Relaxed crystal structures

BaTiF6 (P42/mcm), relaxed in r2SCAN:
{"group": "P4_2/mcm", "cell": {"a": 5.147, "c": 9.515}, "sites": [["Ba", "2d", 0.5, 0.5, 0.25], ["Ti", "2a", 0, 0, 0], ["F", "4i", 0.2607, 0.2607, 0], ["F", "8o", 0.1819, 0.1819, 0.3625]]}

BaGeF6 (P42/mcm), relaxed in r2SCAN:
{"group": "P4_2/mcm", "cell": {"a": 5.037, "c": 9.522}, "sites": [["Ba", "2d", 0.5, 0.5, 0.25], ["Ge", "2a", 0, 0, 0], ["F", "4i", 0.2558, 0.2558, 0], ["F", "8o", 0.1781, 0.1781, 0.3672]]}

BaCa2F6 (P63/mcm), relaxed in r2SCAN:
{"group": "P6_3/mcm", "cell": {"a": 5.92, "c": 11.056}, "sites": [["Ba", "2a", 0, 0, 0.25], ["Ca", "4d", "1/3", "2/3", 0], ["F", "12k", 0.3547, 0, 0.1068]]}

BaZn2F6 (P63/mcm), relaxed in r2SCAN:
{"group": "P6_3/mcm", "cell": {"a": 5.36, "c": 11.15}, "sites": [["Ba", "2a", 0, 0, 0.25], ["Zn", "4d", "1/3", "2/3", 0], ["F", "12k", 0.3792, 0, 0.1025]]}

BaV2F6 (P63/mcm), relaxed in r2SCAN:
{"group": "P6_3/mcm", "cell": {"a": 5.405, "c": 11.434}, "sites": [["Ba", "2a", 0, 0, 0.25], ["V", "4d", "1/3", "2/3", 0], ["F", "12k", 0.3643, 0, 0.1022]]}
